Relaxed surfaces of Sc2W3O12 (P213)

Miller indices refer to the conventional cell with roughly a = 10.8 Å. A slab's termination, or an adsorbate's site, needn't be the most stable one. Unless it was free, the lattice is the bulk crystal's, which may come from another functional.

A (110) slab (96 O, 16 Sc and 24 W atoms), relaxed in r2SCAN with the first 87 atoms held:
136
Lattice="10.9803 0 0 0 15.5285 0 0 0 33.2272" pbc="T T F"
O 4.88 6.181 11.714
O 10.791 2.596 11.832
O 5.295 0.925 11.946
O 6.1 13.677 11.983
Sc 9.184 3.882 12.224
W 6.837 9.501 12.179
W 10.732 12.256 12.198
O 2.608 2.033 12.311
O 7.429 4.994 12.488
O 9.042 12.724 12.454
O 8.211 2.217 13.041
W 5.738 5.25 12.956
O 3.062 8.061 13
O 6.687 11.059 13.012
O 4.94 3.682 13.172
O 7.289 8.25 13.356
Sc 4.233 1.778 13.566
Sc 7.287 12.988 13.566
O 0.55 12.04 13.766
O 7.918 14.963 13.863
O 3.691 15.319 14.051
O 9.783 4.435 14.153
W 7.699 1.128 14.343
O 5.685 6.144 14.49
O 5.982 1.41 14.7
W 3.281 8.541 14.693
O 5.68 13.38 14.851
O 4.999 8.898 14.976
O 2.325 9.998 15.021
O 3.165 2.427 15.214
O 8.259 12.171 15.23
Sc 6.747 7.764 15.343
W 4.143 14.142 15.303
O 2.882 12.901 15.414
O 8.372 6.509 15.599
W 9.633 5.269 15.71
Sc 1.257 11.646 15.67
O 8.655 1.455 15.799
O 2.769 7.24 15.783
O 7.815 9.413 15.993
O 10.489 10.512 16.037
O 0.19 6.03 16.162
O 0.492 2.472 16.313
W 8.772 10.869 16.32
O 0.195 13.266 16.523
W 2.209 2.754 16.671
O 4.293 14.975 16.86
O 9.181 4.092 16.962
O 2.428 4.447 17.151
O 6.041 7.37 17.247
Sc 9.723 2.104 17.448
Sc 1.796 6.423 17.448
O 1.799 11.161 17.657
O 10.43 0.2 17.841
O 2.721 1.665 17.972
O 1.197 8.352 18.001
O 8.552 11.349 18.013
W 0.248 14.161 18.057
O 1.938 14.417 18.525
O 3.552 6.687 18.559
O 8.098 1.849 18.703
Sc 3.694 0 18.789
W 5.242 7.155 18.816
W 1.347 9.909 18.834
O 0.61 5.733 19.031
O 10.785 2.957 19.067
O 5.3 1.286 19.181
O 10.37 13.229 19.299
O 4.88 13.946 19.478
O 10.791 10.36 19.596
O 6.1 5.913 19.747
O 5.295 8.689 19.71
W 6.837 1.737 19.943
W 10.732 4.492 19.962
Sc 9.184 11.646 19.988
O 2.608 9.797 20.075
O 9.042 4.96 20.218
O 7.429 12.758 20.252
W 5.738 13.014 20.72
O 3.062 0.297 20.764
O 6.687 3.295 20.776
O 8.211 9.981 20.806
O 4.94 11.446 20.936
O 7.289 0.486 21.12
Sc 7.287 5.224 21.33
Sc 4.233 9.542 21.33
O 0.55 4.276 21.53
O 2.671 10.324 7.389
O 0.462 5.619 8.352
O 0.156 10.041 8.67
W 1.894 10.553 8.886
O 1.936 12.348 9.244
O 6.281 15.212 9.595
O 1.329 0.765 10.027
W 0.571 5.882 10.029
Sc 1.837 14.274 9.98
Sc 10.019 9.295 10.145
O 2.688 9.452 10.082
O 1.609 3.791 10.189
O 10.704 7.518 10.23
O 2.227 6.471 10.532
O 3.641 14.436 10.527
O 8.141 9.553 10.919
O 10.253 4.986 10.959
W 5.344 14.949 11.006
W 1.366 2.275 11.065
Sc 3.598 7.797 11.138
O 10.854 10.693 11.324
O 0.559 13.604 11.337
O 5.317 9.033 11.386
O 7.808 7.172 21.618
O 9.823 12.258 21.755
O 3.531 7.759 22.037
O 10.72 15.026 21.962
W 7.621 8.902 22.11
O 5.727 13.914 22.233
O 5.439 5.54 22.373
O 5.87 9.272 22.444
W 3.284 0.608 22.525
W 9.974 13.723 22.846
O 5.009 0.928 22.929
O 2.306 2.072 23.033
O 8.202 4.416 22.955
Sc 6.914 0.04 23.07
W 4.034 6.362 23.104
Sc 1.324 3.705 23.317
O 2.651 5.19 23.398
O 8.304 14.269 23.43
O 2.797 14.763 23.402
O 8.535 9.183 23.521
O 7.967 1.639 23.803
W 8.738 3.229 24.181
O 10.573 3.255 24.177
O 10.967 13.336 24.192
O 4.513 6.993 24.609
O 8.189 3.74 25.708

A (201) slab (144 O, 24 Sc and 36 W atoms), relaxed in r2SCAN with the first 112 atoms held:
204
Lattice="10.9803 0 0 0 24.5527 0 0 0 31.3823" pbc="T T F"
W 10.732 1.373 11.745
O 9.042 1.898 11.841
O 2.769 12.48 11.822
W 0.248 19.765 11.791
O 8.372 11.729 11.879
O 5.3 22.638 12.019
Sc 3.694 21.294 12.053
O 1.938 20.156 12.154
W 7.699 6.226 12.389
W 9.633 10.587 12.377
O 1.799 16.792 12.361
O 7.918 4.468 12.469
O 3.691 4.865 12.535
O 5.982 6.607 12.638
O 0.19 11.452 12.564
O 8.552 17.084 12.639
W 6.837 23.307 12.599
Sc 7.287 2.5 12.812
O 3.165 7.734 12.805
O 6.687 0.495 12.897
O 6.041 13.067 13.171
O 4.88 20.01 13.208
O 0.55 1.665 13.301
O 10.37 19.274 13.264
O 1.197 14.236 13.575
O 8.655 6.997 13.667
Sc 1.796 12.231 13.66
O 0.492 8.124 13.834
O 3.062 22.2 13.833
O 5.68 3.279 13.908
O 9.181 9.866 13.937
W 1.347 15.977 13.873
O 2.428 10.264 14.003
W 4.143 4.145 14.095
W 2.209 8.505 14.083
O 7.289 22.492 14.111
O 7.429 19.128 14.317
Sc 9.184 17.99 14.418
O 10.791 16.646 14.453
O 8.259 2.251 14.65
O 2.882 3.003 14.593
O 3.552 12.833 14.631
W 5.242 13.358 14.726
W 5.738 19.519 14.68
Sc 9.723 8.134 15.026
O 2.325 0.124 15.138
O 5.295 15.097 15.09
O 2.608 16.264 15.085
Sc 1.257 1.893 15.232
O 4.293 5.428 15.309
W 3.281 23.191 15.288
O 0.61 12.078 15.38
O 4.94 18.1 15.381
O 4.999 23.619 15.443
O 0.195 3.7 15.529
O 2.721 7.883 15.662
O 8.211 16.669 15.72
O 10.489 0.933 15.939
O 5.685 20.853 15.853
O 10.43 6.453 16.001
O 6.1 12.475 16.003
W 8.772 1.361 16.095
O 9.783 19.125 16.073
Sc 6.747 22.66 16.15
O 7.815 24.429 16.245
O 8.098 8.289 16.297
O 10.785 9.456 16.293
Sc 4.233 16.418 16.357
W 0.248 5.033 16.702
W 10.732 11.194 16.656
O 2.769 22.301 16.733
O 9.042 11.719 16.751
O 8.372 21.55 16.789
O 5.3 7.906 16.929
Sc 3.694 6.562 16.964
O 1.938 5.424 17.065
O 1.799 2.061 17.271
W 7.699 16.047 17.299
W 9.633 20.408 17.288
O 7.918 14.289 17.379
O 3.691 14.686 17.446
O 8.552 2.352 17.549
W 6.837 8.575 17.509
O 5.982 16.428 17.549
O 0.19 21.274 17.475
Sc 7.287 12.321 17.722
O 3.165 17.556 17.715
O 6.687 10.316 17.807
O 4.88 5.279 18.118
O 6.041 22.888 18.081
O 10.37 4.542 18.175
O 0.55 11.486 18.212
O 1.197 24.057 18.486
O 8.655 16.818 18.577
Sc 1.796 22.052 18.571
O 3.062 7.469 18.744
O 0.492 17.945 18.744
W 1.347 1.246 18.783
O 5.68 13.1 18.818
O 9.181 19.687 18.847
O 2.428 20.085 18.913
O 7.289 7.76 19.022
W 4.143 13.966 19.005
W 2.209 18.327 18.993
O 7.429 4.397 19.228
Sc 9.184 3.259 19.329
O 10.791 1.915 19.363
O 2.882 12.824 19.504
O 3.552 22.654 19.542
W 5.738 4.788 19.591
O 8.259 12.073 19.56
W 5.242 23.179 19.637
O 9.533 0.209 6.624
O 2.273 7.013 7.368
O 1 1.245 7.895
W 10.519 0.142 8.013
O 5.054 9.836 8.054
O 5.094 18.767 8.243
O 6.318 3.398 8.385
O 1.243 4.594 8.469
O 10.824 22.985 8.532
W 1.48 6.383 8.731
Sc 1.774 2.757 8.923
O 10.855 7.229 8.927
O 7.624 8.955 8.949
O 2.947 12.302 9
O 3.672 2.822 9.38
O 9.57 0.516 9.493
W 5.961 9.553 9.463
O 2.653 17.817 9.525
Sc 9.227 8.103 9.668
W 4.239 18.736 9.729
W 5.325 3.537 9.763
O 8.169 17.109 9.814
O 2.28 14.857 10.115
O 5.192 5.28 10.158
O 2.532 6.606 10.155
W 3.243 13.341 10.323
O 3.976 20.496 10.327
O 6.174 11.095 10.355
O 5.015 13.689 10.441
Sc 1.348 16.618 10.381
Sc 9.868 22.987 10.361
O 5.123 8.307 10.469
O 0.715 2.322 10.57
O 0.187 18.453 10.638
O 8.292 6.771 10.788
O 10.464 15.799 10.786
O 5.191 17.909 10.906
O 6.121 2.671 11.113
O 9.811 9.32 11.106
O 7.816 14.556 11.113
W 8.722 16.146 11.104
O 10.449 21.22 11.063
Sc 6.681 12.936 11.248
O 8.088 23.04 11.348
Sc 4.232 6.677 11.364
O 10.945 24.144 11.592
O 5.455 0.408 19.79
O 2.598 1.513 20.034
Sc 9.722 17.876 20.018
Sc 1.191 11.617 20.134
O 4.959 3.332 20.319
W 3.231 8.406 20.278
O 2.326 9.997 20.269
O 4.321 15.233 20.276
O 0.631 21.882 20.269
O 10.681 6.644 20.476
O 4.974 8.753 20.596
O 2.802 17.782 20.595
O 5.677 6.1 20.745
O 6.205 22.23 20.812
O 10.505 10.864 20.941
O 10.614 16.245 20.913
Sc 4.378 1.566 21.021
Sc 6.838 7.934 21.001
O 0.684 13.457 21.027
O 9.466 4.057 21.056
W 8.733 11.212 21.059
O 8.022 17.947 21.228
O 10.682 19.272 21.224
O 7.77 9.695 21.267
O 2.678 7.444 21.568
W 10.815 21.016 21.619
W 9.729 5.816 21.653
Sc 3.737 16.449 21.714
O 8.143 6.736 21.857
W 0.471 15 21.919
O 4.079 24.037 21.89
O 9.162 21.73 22.002
O 8.437 12.25 22.383
O 2.134 15.598 22.433
O 5.365 17.323 22.456
Sc 7.264 21.796 22.459
W 6.97 18.17 22.651
O 5.334 1.568 22.85
O 6.733 19.958 22.913
O 0.828 21.154 22.997
O 10.584 5.786 23.139
O 10.544 14.716 23.328
W 5.029 24.411 23.369
O 6.49 23.307 23.488
O 7.763 17.539 24.014
O 4.043 24.344 24.758

A (210) slab (144 O, 24 Sc and 36 W atoms), relaxed in r2SCAN with the first 116 atoms held:
204
Lattice="10.9803 0 0 0 24.5527 0 0 0 32.0535" pbc="T T F"
Sc 4.233 6.597 11.678
Sc 1.257 0.562 11.885
O 4.94 8.528 11.907
O 5.3 14.176 11.94
Sc 1.796 19.597 11.92
O 10.489 23.923 11.875
O 2.882 1.833 12.039
O 6.041 20.559 12.029
W 7.699 5.735 12.21
W 5.738 10.084 12.198
W 4.143 3.046 12.326
W 8.772 24.172 12.256
O 10.785 15.797 12.361
O 5.982 5.89 12.638
W 6.837 14.363 12.805
O 9.783 8.933 13.076
O 3.062 12.737 13.129
O 3.552 19.496 13.058
O 1.197 21.252 13.055
O 0.195 1.829 13.206
O 0.61 18.443 13.203
O 3.165 6.692 13.448
W 5.242 19.859 13.449
O 7.289 12.803 13.526
O 1.799 24.026 13.617
O 8.655 5.585 13.695
W 10.732 16.97 13.694
O 5.685 10.447 13.937
O 6.1 18.386 13.94
O 8.552 24.092 14.014
O 4.293 3.344 14.067
O 6.687 15.577 14.088
O 9.042 17.333 14.085
W 1.347 22.466 14.337
O 0.492 6.386 14.505
W 9.633 9.23 14.817
O 5.295 21.032 14.782
W 0.248 2.192 14.945
W 2.209 6.542 14.933
W 3.281 12.657 14.887
O 8.372 10.443 15.104
O 0.55 16.27 15.114
O 10.43 3.748 15.236
Sc 7.287 17.232 15.223
O 10.791 22.653 15.203
Sc 6.747 11.714 15.258
O 4.999 12.906 15.268
O 1.938 2.288 15.47
Sc 9.723 5.679 15.465
O 0.19 9.81 15.486
O 2.769 11.078 15.509
O 2.608 21.968 15.479
O 9.181 7.718 15.632
O 2.325 13.935 15.658
O 10.37 0.916 15.828
O 2.721 5.097 15.823
O 2.428 7.996 15.924
Sc 9.184 23.749 15.982
Sc 3.694 3.259 16.072
O 7.918 19.012 16.13
O 4.88 1.539 16.225
O 8.211 21.911 16.231
O 7.815 13.073 16.395
O 3.691 19.29 16.421
O 8.259 15.93 16.544
O 7.429 0.168 16.584
O 8.098 5.04 16.574
O 5.68 17.197 16.567
Sc 4.233 21.329 16.589
Sc 1.796 9.776 16.83
O 10.489 14.102 16.785
Sc 1.257 15.294 16.795
O 4.94 23.26 16.817
O 5.3 4.355 16.851
O 6.041 10.738 16.94
O 2.882 16.565 16.95
W 5.738 0.263 17.109
W 7.699 20.466 17.121
W 8.772 14.351 17.166
W 4.143 17.777 17.236
O 10.785 5.976 17.271
O 5.982 20.622 17.549
W 6.837 4.542 17.716
O 3.062 2.916 18.04
O 3.552 9.675 17.968
O 1.197 11.431 17.965
O 9.783 23.664 17.987
O 0.61 8.622 18.114
O 0.195 16.561 18.117
O 7.289 2.982 18.437
W 5.242 10.038 18.359
O 3.165 21.423 18.358
O 1.799 14.205 18.527
W 10.732 7.149 18.605
O 8.655 20.316 18.606
O 5.685 0.626 18.847
O 6.1 8.565 18.85
O 8.552 14.271 18.924
O 6.687 5.756 18.999
O 9.042 7.512 18.996
O 4.293 18.075 18.977
W 1.347 12.645 19.248
O 0.492 21.118 19.415
O 5.295 11.211 19.693
W 9.633 23.962 19.728
W 3.281 2.836 19.798
W 2.209 21.273 19.843
W 0.248 16.924 19.855
O 8.372 0.622 20.014
O 0.55 6.449 20.024
Sc 7.287 7.411 20.134
O 10.791 12.832 20.113
O 10.43 18.48 20.147
Sc 6.747 1.893 20.169
O 4.999 3.085 20.179
Sc 9.723 20.411 20.375
O 0.304 2.674 7.653
O 1.353 7.704 8.021
O 0.279 11.864 8.114
O 10.077 18.92 8.184
O 2.681 22.541 8.328
O 3.062 16.775 8.451
O 8.732 2.263 9.129
W 10.587 2.646 9.218
O 0.54 16.031 9.585
W 1.421 8.161 9.662
O 1.572 9.915 9.73
W 0.32 11.912 9.811
W 9.578 18.994 9.809
O 10.763 4.206 9.935
W 2.273 16.413 9.919
O 8.135 20.163 9.904
W 3.276 22.432 9.919
O 5.132 22.374 9.856
O 10.393 13.443 10.205
O 0.47 1.433 10.281
O 9.143 17.318 10.333
O 10.773 7.871 10.424
O 1.978 12.372 10.44
Sc 7.449 2.516 10.509
O 2.85 7.286 10.476
O 10.125 10.688 10.547
Sc 6.791 21.481 10.457
Sc 9.897 15.37 10.589
O 2.73 20.887 10.629
O 3.063 14.964 10.657
O 10.952 19.591 10.78
O 2.581 23.78 10.881
O 2.377 17.845 11.011
O 7.865 4.316 11.135
Sc 9.301 9.022 11.132
Sc 3.609 13.108 11.223
O 8.123 7.182 11.314
O 4.893 11.374 11.308
O 7.786 22.962 11.388
O 5.637 2.436 11.541
O 3.753 4.569 11.502
O 7.406 9.928 11.613
O 8.101 14.838 11.651
O 8.275 1.256 11.782
O 2.785 1.2 20.271
O 2.611 12.17 20.403
O 1.915 17.08 20.44
O 0.147 0.02 20.512
O 9.244 22.439 20.551
O 2.296 4.046 20.666
O 10.383 15.634 20.746
O 2.633 19.826 20.74
Sc 9.099 13.9 20.831
Sc 3.811 17.986 20.922
O 2.374 22.692 20.919
O 7.867 9.163 21.042
O 8.071 3.228 21.172
O 5.462 7.417 21.274
O 8.22 6.121 21.425
O 8.553 12.043 21.396
Sc 4.406 11.637 21.465
O 4.634 16.32 21.506
Sc 1.959 24.492 21.544
Sc 1.301 5.527 21.597
O 7.468 14.636 21.613
O 5.283 19.137 21.629
O 8.34 19.722 21.578
O 3.653 9.69 21.721
O 5.96 1.022 21.772
O 4.903 13.565 21.848
W 8.767 4.576 22.135
O 2.645 6.845 22.149
W 7.763 10.595 22.134
O 5.272 22.802 22.118
O 10.622 4.634 22.198
W 4.087 8.014 22.245
W 5.811 15.096 22.243
O 7.062 17.093 22.324
W 6.912 18.847 22.392
O 6.031 10.977 22.468
W 5.097 24.362 22.836
O 3.242 0.192 22.924
O 8.553 10.233 23.603
O 8.171 4.467 23.726
O 4.587 8.088 23.869
O 5.769 15.144 23.939
O 6.843 19.304 24.033
O 5.794 24.334 24.4

A (210) slab (144 O, 24 Sc and 36 W atoms), relaxed in r2SCAN with the first 128 atoms held:
204
Lattice="10.9803 0 0 0 24.5527 0 0 0 32.7157" pbc="T T F"
O 7.815 13.073 11.816
O 3.691 19.29 11.842
O 7.429 0.168 12.004
O 8.098 5.04 11.995
O 8.259 15.93 11.965
O 5.68 17.197 11.988
Sc 4.233 21.329 12.01
O 10.489 14.102 12.206
Sc 1.257 15.294 12.216
O 4.94 23.26 12.238
O 5.3 4.355 12.271
Sc 1.796 9.776 12.251
O 6.041 10.738 12.361
O 2.882 16.565 12.371
W 5.738 0.263 12.529
W 7.699 20.466 12.541
W 8.772 14.351 12.587
O 10.785 5.976 12.692
W 4.143 17.777 12.657
O 5.982 20.622 12.969
W 6.837 4.542 13.137
O 3.552 9.675 13.389
O 1.197 11.431 13.386
O 9.783 23.664 13.407
O 3.062 2.916 13.46
O 0.61 8.622 13.534
O 0.195 16.561 13.538
W 5.242 10.038 13.78
O 3.165 21.423 13.779
O 7.289 2.982 13.857
O 1.799 14.205 13.948
W 10.732 7.149 14.025
O 8.655 20.316 14.026
O 5.685 0.626 14.268
O 6.1 8.565 14.271
O 8.552 14.271 14.345
O 6.687 5.756 14.42
O 9.042 7.512 14.416
O 4.293 18.075 14.398
W 1.347 12.645 14.669
O 0.492 21.118 14.836
O 5.295 11.211 15.114
W 9.633 23.962 15.148
W 3.281 2.836 15.218
W 0.248 16.924 15.276
W 2.209 21.273 15.264
O 8.372 0.622 15.435
O 0.55 6.449 15.445
O 10.791 12.832 15.534
Sc 6.747 1.893 15.589
O 4.999 3.085 15.599
Sc 7.287 7.411 15.554
O 10.43 18.48 15.567
O 2.769 1.257 15.84
O 2.608 12.147 15.81
O 1.938 17.019 15.801
Sc 9.723 20.411 15.796
O 0.19 24.542 15.817
O 2.325 4.114 15.989
O 9.181 22.45 15.963
O 10.37 15.648 16.159
O 2.721 19.828 16.154
Sc 9.184 13.928 16.313
O 2.428 22.728 16.255
Sc 3.694 17.99 16.403
O 7.918 9.191 16.461
O 8.211 12.09 16.562
O 4.88 16.271 16.556
O 7.815 3.252 16.727
O 3.691 9.469 16.752
O 8.259 6.109 16.876
O 5.68 7.376 16.898
Sc 4.233 11.508 16.92
O 7.429 14.899 16.915
O 8.098 19.772 16.905
O 10.489 4.281 17.116
Sc 1.257 5.473 17.126
O 4.94 13.439 17.149
O 5.3 19.086 17.182
Sc 1.796 24.508 17.161
O 6.041 0.917 17.271
O 2.882 6.744 17.281
W 5.738 14.994 17.44
W 8.772 4.53 17.498
W 7.699 10.645 17.452
W 4.143 7.956 17.567
O 10.785 20.708 17.602
O 5.982 10.8 17.88
W 6.837 19.273 18.047
O 1.197 1.61 18.296
O 9.783 13.843 18.318
O 3.552 24.407 18.299
O 0.195 6.74 18.448
O 3.062 17.647 18.371
O 0.61 23.353 18.445
W 5.242 0.217 18.69
O 3.165 11.602 18.689
O 7.289 17.714 18.768
O 1.799 4.384 18.858
O 8.655 10.495 18.937
W 10.732 21.88 18.936
O 5.685 15.358 19.178
O 6.1 23.297 19.181
O 8.552 4.45 19.256
O 4.293 8.254 19.308
O 6.687 20.487 19.33
O 9.042 22.244 19.327
W 1.347 2.824 19.579
O 0.492 11.297 19.746
O 5.295 1.39 20.024
W 9.633 14.141 20.059
W 3.281 17.567 20.129
W 0.248 7.103 20.186
W 2.209 11.452 20.175
O 8.372 15.353 20.345
O 10.791 3.011 20.445
O 0.55 21.18 20.355
O 10.43 8.659 20.478
Sc 6.747 16.625 20.5
O 4.999 17.817 20.51
Sc 7.287 22.142 20.465
O 2.608 2.326 20.721
O 1.938 7.198 20.711
Sc 9.723 10.59 20.706
O 0.19 14.721 20.728
O 2.769 15.988 20.751
O 9.181 12.629 20.874
O 2.325 18.846 20.9
O 5.652 20.341 7.466
O 0.221 2.067 8.449
O 1.486 22.497 8.414
O 10.067 9.147 8.532
O 2.756 12.643 8.607
O 3.073 6.909 8.775
O 3.675 18.9 8.835
W 5.258 19.57 8.944
O 6.456 18.121 9.268
O 0.543 6.242 9.933
W 1.379 22.99 10.044
O 1.499 0.215 10.133
W 0.325 2.091 10.143
W 9.576 9.217 10.159
O 8.12 10.394 10.248
W 3.242 12.702 10.234
W 2.278 6.611 10.256
O 5.085 12.675 10.282
O 5.342 20.765 10.332
O 10.403 3.645 10.563
O 1.986 2.644 10.719
O 9.16 7.55 10.685
O 10.676 22.65 10.652
Sc 6.769 11.674 10.809
Sc 7.256 17.422 10.809
O 10.08 0.929 10.904
Sc 9.901 5.53 10.923
O 2.711 11.208 11.018
O 2.371 14.122 11.02
O 2.642 22.127 11.032
O 3.06 5.199 11.051
O 10.957 9.833 11.117
O 2.396 8.101 11.288
Sc 9.26 23.801 11.461
O 4.885 1.559 11.646
Sc 3.61 3.29 11.553
O 8.087 19.003 11.556
O 8.169 21.926 11.704
O 2.679 9.993 21.012
O 10.375 5.807 21.07
Sc 9.1 4.076 21.162
O 2.597 12.916 21.16
Sc 3.77 8.118 21.255
O 7.886 23.818 21.427
O 5.467 22.085 21.598
O 8.55 2.167 21.664
O 8.132 9.792 21.684
O 7.861 17.797 21.695
O 8.201 20.71 21.698
Sc 4.411 1.836 21.793
O 4.589 6.437 21.811
Sc 1.766 14.496 21.907
Sc 1.279 20.245 21.907
O 7.476 4.722 21.997
O 3.67 24.369 22.031
O 5.186 9.268 22.064
O 4.913 3.721 22.153
O 10.832 11.153 22.383
O 10.575 19.244 22.434
W 7.768 0.755 22.46
W 8.732 19.216 22.482
O 2.63 21.525 22.468
W 5.815 5.275 22.573
O 6.989 7.151 22.583
W 4.086 22.701 22.556
W 6.87 8.928 22.672
O 6.033 1.124 22.783
O 0.966 13.797 23.448
W 10.748 12.348 23.772
O 8.563 0.457 23.94
O 9.165 13.018 23.88
O 8.246 19.276 24.109
O 4.577 22.772 24.183
O 5.711 5.298 24.266
O 6.976 9.421 24.302
O 0.161 11.578 25.25
